Relaxed structures from a DFT study of one Ga atom on free-standing monolayer 1T-HfS2 with two S vacancies, one in each face and as close as they can be

They can include metastable forms and reference structures, such as a clean host or a free molecule. Learned potentials proposed many of the starting structures, and made any amorphous part.

A slab (GaHf16S30, net moment 1 μB), relaxed in r2SCAN+rVV10:
47
Lattice="14.5334 0 0 -7.2667 12.5863 0 0 0 17" pbc="T T F"
S 4.651 2.688 6.438
S 0.793 2.6 6.468
S 2.729 5.757 6.535
S -4.62 11.977 6.469
S -0.919 12.076 6.535
S 11.8 2.584 6.642
S -0.974 5.748 6.575
S 9.947 5.746 6.604
S -2.778 8.873 6.575
S 0.886 8.905 6.596
S 8.135 8.931 6.643
S 8.198 2.624 6.657
S 6.369 5.791 6.658
S 4.531 8.972 6.706
S 2.766 12.028 6.707
Hf 2.779 1.607 7.562
Hf 6.357 1.582 8.036
Hf -0.946 1.728 8.045
Hf 0.892 4.738 7.954
Hf 4.545 4.718 8.037
Hf -0.942 7.85 7.997
Hf 2.664 7.79 8.031
Hf -6.245 10.906 8.045
Hf -2.72 10.994 7.954
Hf 0.809 11.002 8.03
Hf 9.953 1.563 8.117
Hf 8.17 4.721 8.135
Hf 11.753 4.756 8.065
Hf 6.328 7.842 8.117
Hf 9.993 7.805 8.066
Hf 4.291 10.871 8.304
S 4.364 0.563 9.33
S 2.667 3.503 9.329
S 11.942 0.497 9.444
S 0.863 6.766 9.449
S -0.977 9.954 9.448
S 6.399 10.097 9.444
S 8.125 0.508 9.513
S -0.852 3.644 9.505
S 6.303 3.642 9.519
S 9.996 3.662 9.547
S -2.719 6.823 9.512
S 4.5 6.786 9.513
S 8.167 6.83 9.548
S -4.539 10.03 9.506
S 2.58 9.883 9.628
Ga 1.952 1.134 10.562

A slab (GaHf16S30, net moment 1 μB), relaxed in r2SCAN+rVV10:
47
Lattice="14.5334 0 0 -7.2667 12.5863 0 0 0 17" pbc="T T F"
S 0.859 2.61 6.44
S 4.64 2.686 6.502
S -0.939 5.761 6.544
S 2.775 5.769 6.524
S -4.625 12.01 6.535
S -0.904 12.078 6.537
S 11.826 2.595 6.609
S 9.97 5.75 6.59
S -2.762 8.889 6.58
S 0.912 8.909 6.583
S 8.152 8.922 6.649
S 8.212 2.617 6.653
S 6.393 5.781 6.661
S 4.565 8.967 6.696
S 2.799 12.022 6.692
Hf 2.792 1.617 7.682
Hf 0.923 4.735 7.917
Hf -0.886 1.711 7.982
Hf 11.792 4.744 8.024
Hf 2.686 7.793 8.022
Hf -0.917 7.852 7.979
Hf -2.698 11.008 7.982
Hf 0.837 11.001 8.011
Hf 6.38 1.577 8.067
Hf 9.995 1.567 8.087
Hf 4.562 4.721 8.055
Hf 8.192 4.718 8.131
Hf 6.345 7.827 8.126
Hf 10.024 7.796 8.069
Hf -6.238 10.874 8.058
Hf 4.326 10.865 8.288
S 11.981 0.504 9.404
S 4.409 0.56 9.353
S 2.68 3.564 9.386
S 0.881 6.766 9.428
S -0.942 9.952 9.444
S 8.168 0.51 9.496
S -0.818 3.64 9.486
S 6.335 3.651 9.535
S 10.043 3.656 9.519
S -2.687 6.815 9.487
S 4.509 6.804 9.516
S 8.191 6.82 9.549
S -4.528 10.015 9.521
S 6.41 10.071 9.466
S 2.608 9.89 9.617
Ga 1.195 1.778 10.56

A slab (GaHf16S30, net moment 1 μB), relaxed in r2SCAN+rVV10:
47
Lattice="14.5334 0 0 -7.2667 12.5863 0 0 0 17" pbc="T T F"
S 4.635 2.679 6.525
S 0.881 2.544 6.6
S 11.761 2.586 6.578
S -0.931 5.749 6.569
S 9.954 5.75 6.569
S 2.75 5.762 6.562
S -2.755 8.909 6.569
S 0.909 8.918 6.579
S 8.118 8.896 6.578
S -4.625 12.081 6.6
S -0.903 12.091 6.562
S 8.186 2.626 6.657
S 6.365 5.781 6.657
S 4.545 8.996 6.72
S 2.794 12.028 6.72
Hf 2.899 1.676 7.827
Hf -0.995 1.77 7.994
Hf 0.913 4.744 7.988
Hf 11.759 4.774 8.028
Hf 2.667 7.805 8.035
Hf 10.012 7.801 8.028
Hf -0.928 7.857 7.98
Hf -6.233 10.843 7.994
Hf -2.704 11.009 7.988
Hf 0.824 10.997 8.035
Hf 6.406 1.567 8.108
Hf 9.945 1.579 8.095
Hf 8.173 4.721 8.131
Hf 4.557 4.768 8.108
Hf 6.338 7.827 8.095
Hf 4.303 10.878 8.326
S 4.458 0.543 9.422
S 2.697 3.593 9.422
S 11.917 0.526 9.487
S -0.886 3.643 9.489
S 6.35 3.669 9.548
S 10.013 3.674 9.523
S -2.718 6.824 9.491
S 0.863 6.786 9.456
S 8.186 6.838 9.523
S -0.961 9.944 9.456
S -4.557 10.001 9.489
S 6.413 10.061 9.486
S 8.162 0.5 9.55
S 4.512 6.822 9.55
S 2.595 9.892 9.643
Ga 7.074 12.478 10.475

A slab (GaHf16S30, net moment 1 μB), relaxed in r2SCAN+rVV10:
47
Lattice="14.5334 0 0 -7.2667 12.5863 0 0 0 17" pbc="T T F"
Ga 5.29 11.447 6.437
S 4.666 2.699 7.371
S 11.785 2.551 7.494
S -0.922 5.752 7.452
S 2.745 5.796 7.486
S 9.966 5.758 7.486
S -2.75 8.919 7.451
S 0.944 8.94 7.482
S 8.098 8.937 7.494
S -0.879 12.073 7.486
S 0.848 2.485 7.553
S 8.224 2.627 7.55
S 6.383 5.815 7.551
S -4.695 12.085 7.554
S 4.578 9.08 7.67
S 2.881 12.018 7.67
Hf 2.954 1.71 8.695
Hf 0.918 4.739 8.882
Hf -2.747 4.777 8.933
Hf -4.507 7.826 8.933
Hf -0.925 7.862 8.864
Hf -2.707 11.019 8.882
Hf 6.437 1.579 8.968
Hf 9.966 1.588 9.044
Hf 13.492 1.675 8.953
Hf 8.188 4.732 9.001
Hf 4.582 4.792 8.969
Hf 6.354 7.844 9.045
Hf 2.699 7.862 8.964
Hf 8.192 10.854 8.952
Hf 0.888 11 8.963
Hf 4.464 10.973 9.438
S 4.479 0.554 10.293
S 2.716 3.61 10.292
S 0.876 6.79 10.342
S -0.952 9.957 10.342
S -0.889 3.65 10.357
S 6.36 3.676 10.403
S 10.024 3.708 10.423
S -2.701 6.836 10.394
S 8.22 6.833 10.424
S -4.554 9.998 10.356
S 8.165 0.506 10.463
S 11.868 0.604 10.529
S 4.517 6.825 10.464
S 6.453 9.982 10.529
S 2.594 9.893 10.563
